Relaxed surfaces of Y6C3Te2 (R-3m)

Miller indices refer to the conventional cell with roughly a = 3.7 Å, c = 60.9 Å. A slab's termination, or an adsorbate's site, needn't be the most stable one. Unless it was free, the lattice is the bulk crystal's, which may come from another functional.

A (0001) slab (3 C, 2 Te and 6 Y atoms, net moment 1.8 μB), relaxed in r2SCAN:
11
Lattice="3.7946 0 0 -1.8973 3.2863 0 0 0 31.9333" pbc="T T F"
Y 0 0 7.67
C 0 2.191 8.891
Y 1.897 1.095 10.265
Te 0 0 12.441
Y 1.897 1.095 14.652
C 0 2.191 15.967
Y 0 0 17.281
Te 1.897 1.095 19.492
Y 0 0 21.668
C 0 2.191 23.043
Y 1.897 1.095 24.263

A (10-17) slab (12 C, 8 Te and 24 Y atoms, net moment 1.6 μB), relaxed in r2SCAN:
44
Lattice="3.7946 0 0 -1.8973 21.5239 0 0 0 27.496" pbc="T T F"
Y 0 20.02 7.804
Te 1.897 1.394 8.452
Y 1.897 9.789 8.518
C 0 11.189 8.973
Te 0 15.351 8.988
C 1.897 19.458 9.108
Y 1.897 12.981 9.21
Y 0 3.773 9.36
C 1.897 5.238 10.042
Y 0 6.874 10.404
Y 0 18.33 10.491
Y 1.897 21.274 10.67
Y 0 10.994 11.306
C 1.897 12.639 11.684
Te 0 2.45 12.023
Y 0 14.29 12.06
C 0 20.369 12.162
Te 1.897 16.733 12.267
Y 1.897 4.857 12.39
C 0 6.523 12.899
Y 1.897 8.068 13.373
Y 1.897 19.539 13.616
Y 1.897 0.815 13.88
Y 1.897 12.285 14.123
C 0 13.831 14.597
Y 1.897 15.496 15.106
Te 1.897 3.62 15.229
C 1.897 21.508 15.334
Y 0 6.063 15.436
Te 0 17.904 15.473
C 1.897 7.714 15.812
Y 0 9.359 16.19
Y 0 20.603 16.826
Y 0 2.023 17.005
Y 0 13.479 17.092
C 1.897 15.115 17.454
Y 0 16.58 18.136
Y 1.897 7.372 18.286
C 1.897 0.895 18.388
Te 0 5.002 18.508
C 0 9.164 18.523
Y 1.897 10.564 18.978
Te 1.897 18.959 19.044
Y 0 0.334 19.692
